Relaxed structures from a DFT study of Ge on Si's site next to Te on Si's site in Si (Fd-3m)

They can include metastable forms, forms that only their symmetry keeps from distorting, and reference structures, such as a clean host or a free molecule. Many lattices were held, and may come from another functional. Learned potentials proposed many of the starting structures, and made any amorphous part.

A supercell with the defect (1 Ge, 214 Si and 1 Te atoms, charge +2), relaxed in r2SCAN:
216
Lattice="16.3327 0 0 0 0 16.3327 0 -16.3327 0" pbc="T T T"
Si 11.567 -15.65 0.681
Si 0.681 -15.648 0.681
Si 6.129 -15.65 0.681
Si 3.405 -12.927 0.68
Si 8.847 -12.929 0.68
Si 14.289 -12.928 0.681
Si 0.68 -10.206 0.682
Si 6.126 -10.208 0.68
Si 11.567 -10.209 0.681
Si 3.405 -7.488 0.681
Si 8.846 -7.488 0.681
Si 14.288 -7.49 0.683
Si 0.68 -4.768 0.681
Si 6.126 -4.766 0.681
Si 11.565 -4.767 0.682
Si 3.406 -2.042 0.68
Si 8.845 -2.043 0.682
Si 14.287 -2.042 0.681
Si 4.769 -14.286 2.037
Si 10.208 -14.288 2.04
Si 15.652 -14.288 2.038
Si 2.046 -11.564 2.037
Si 7.488 -11.567 2.04
Si 12.928 -11.568 2.04
Si 4.766 -8.847 2.04
Si 10.207 -8.847 2.04
Si 15.65 -8.85 2.039
Si 2.043 -6.127 2.038
Si 7.487 -6.126 2.041
Si 12.926 -6.128 2.039
Si 4.767 -3.403 2.038
Si 10.204 -3.405 2.038
Si 15.65 -3.406 2.035
Si 2.046 -0.677 2.034
Si 7.49 -0.677 2.037
Si 12.928 -0.68 2.038
Si 3.406 -15.649 3.392
Si 8.847 -15.65 3.399
Si 14.284 -15.645 3.395
Si 0.677 -12.918 3.391
Si 6.127 -12.928 3.401
Si 11.567 -12.928 3.4
Si 3.405 -10.207 3.4
Si 8.847 -10.208 3.401
Si 14.288 -10.207 3.399
Si 0.685 -7.497 3.392
Si 6.127 -7.487 3.401
Si 11.567 -7.488 3.402
Si 3.41 -4.771 3.395
Si 8.846 -4.766 3.401
Si 14.289 -4.766 3.394
Si 0.682 -2.042 3.383
Si 6.137 -2.046 3.39
Si 11.559 -2.038 3.392
Si 2.056 -14.268 4.74
Si 15.64 -6.148 4.74
Si 2.041 -3.4 4.738
Si 12.91 -3.415 4.742
Si 4.79 -0.666 4.737
Si 15.655 -0.682 4.737
Si 7.49 -14.286 4.758
Si 12.928 -14.288 4.76
Si 4.769 -11.564 4.759
Si 10.208 -11.568 4.761
Si 15.653 -11.563 4.757
Si 2.043 -8.849 4.76
Si 7.487 -8.847 4.761
Si 12.927 -8.85 4.759
Si 4.766 -6.126 4.761
Si 10.205 -6.128 4.76
Si 7.489 -3.403 4.76
Si 10.203 -0.68 4.757
Si 0.654 -15.611 6.081
Si 6.135 -15.649 6.121
Si 11.556 -15.645 6.112
Si 3.406 -12.92 6.121
Si 8.847 -12.927 6.122
Si 14.284 -12.917 6.112
Si 0.681 -10.207 6.121
Si 6.127 -10.207 6.122
Si 11.566 -10.208 6.122
Si 3.41 -7.494 6.118
Si 8.846 -7.488 6.123
Si 14.289 -7.495 6.122
Si 0.708 -4.808 6.08
Si 6.132 -4.771 6.117
Si 11.561 -4.766 6.123
Si 3.449 -2.068 6.078
Si 8.847 -2.042 6.121
Si 14.252 -2.015 6.084
Si 15.503 -3.559 7.334
Si 2.201 -0.528 7.326
Si 4.787 -14.268 7.471
Si 10.204 -14.287 7.484
Si 15.656 -14.258 7.477
Si 2.046 -11.561 7.481
Si 7.49 -11.564 7.481
Si 12.927 -11.565 7.484
Si 15.65 -8.853 7.482
Si 4.767 -8.849 7.484
Si 10.205 -8.85 7.482
Si 2.041 -6.15 7.486
Si 7.489 -6.127 7.485
Si 12.909 -6.146 7.472
Si 4.79 -3.4 7.487
Si 10.201 -3.406 7.482
Si 7.493 -0.677 7.481
Si 12.898 -0.683 7.478
Si 8.847 -15.649 8.846
Si 14.223 -15.584 8.789
Si 0.681 -12.909 8.847
Si 6.136 -12.918 8.85
Si 11.552 -12.913 8.842
Si 3.406 -10.207 8.847
Si 8.845 -10.206 8.847
Si 14.287 -10.208 8.847
Si 0.681 -7.505 8.847
Si 6.136 -7.497 8.843
Si 3.447 -4.808 8.819
Si 8.846 -4.768 8.847
Te 0.699 -2.052 8.828
Si 6.144 -2.041 8.846
Si 11.549 -2.041 8.848
Si 3.446 -15.611 8.873
Si 11.558 -7.497 8.852
Si 14.251 -4.807 8.877
Si 2.05 -14.258 10.204
Si 7.489 -14.288 10.207
Si 12.901 -14.261 10.218
Si 4.77 -11.562 10.207
Si 10.201 -11.562 10.21
Si 15.649 -11.561 10.211
Si 2.045 -8.853 10.211
Si 12.926 -8.851 10.208
Si 7.489 -8.85 10.21
Si 15.653 -6.153 10.207
Si 4.787 -6.148 10.22
Si 10.201 -6.131 10.208
Si 7.492 -3.406 10.21
Si 12.895 -3.412 10.207
Si 4.79 -0.682 10.205
Si 10.2 -0.677 10.211
Si 2.193 -3.559 10.357
Ge 15.473 -0.507 10.387
Si 11.56 -15.651 11.57
Si 0.738 -15.583 11.637
Si 6.133 -15.645 11.576
Si 3.416 -12.917 11.576
Si 8.846 -12.928 11.571
Si 14.29 -12.922 11.57
Si 0.681 -10.208 11.573
Si 6.128 -10.207 11.572
Si 11.566 -10.208 11.572
Si 3.405 -7.495 11.571
Si 8.845 -7.49 11.572
Si 14.282 -7.496 11.578
Si 0.65 -4.807 11.609
Si 6.133 -4.767 11.571
Si 11.553 -4.779 11.578
Si 14.22 -2.105 11.64
Si 3.444 -2.015 11.608
Si 8.846 -2.042 11.573
Si 4.767 -14.288 12.932
Si 10.205 -14.287 12.933
Si 2.043 -11.565 12.933
Si 7.487 -11.568 12.932
Si 12.927 -11.566 12.933
Si 15.652 -8.851 12.933
Si 4.768 -8.85 12.933
Si 10.207 -8.848 12.932
Si 7.489 -6.128 12.934
Si 12.927 -6.129 12.933
Si 10.203 -3.404 12.934
Si 7.489 -0.68 12.933
Si 15.642 -14.261 12.959
Si 2.055 -6.146 12.951
Si 4.785 -3.415 12.95
Si 15.653 -3.413 12.965
Si 2.05 -0.682 12.962
Si 12.9 -0.669 12.96
Si 8.846 -15.65 14.293
Si 14.29 -15.651 14.3
Si 3.415 -15.645 14.304
Si 0.685 -12.913 14.308
Si 6.127 -12.928 14.293
Si 11.567 -12.929 14.293
Si 3.405 -10.208 14.293
Si 8.846 -10.209 14.293
Si 14.288 -10.208 14.294
Si 0.675 -7.497 14.302
Si 6.126 -7.488 14.293
Si 11.565 -7.489 14.295
Si 3.404 -4.766 14.299
Si 8.845 -4.767 14.295
Si 14.282 -4.779 14.307
Si 0.679 -2.041 14.311
Si 6.135 -2.038 14.301
Si 11.551 -2.048 14.309
Si 2.043 -14.287 15.656
Si 7.487 -14.288 15.652
Si 12.927 -14.287 15.655
Si 4.766 -11.568 15.652
Si 10.208 -11.568 15.653
Si 15.65 -11.562 15.659
Si 2.045 -8.85 15.655
Si 7.487 -8.848 15.653
Si 12.928 -8.848 15.653
Si 4.767 -6.128 15.655
Si 10.207 -6.127 15.653
Si 15.652 -6.131 15.659
Si 2.045 -3.406 15.658
Si 7.489 -3.405 15.656
Si 12.926 -3.404 15.657
Si 4.77 -0.68 15.657
Si 10.201 -0.677 15.659
Si 15.649 -0.677 15.66
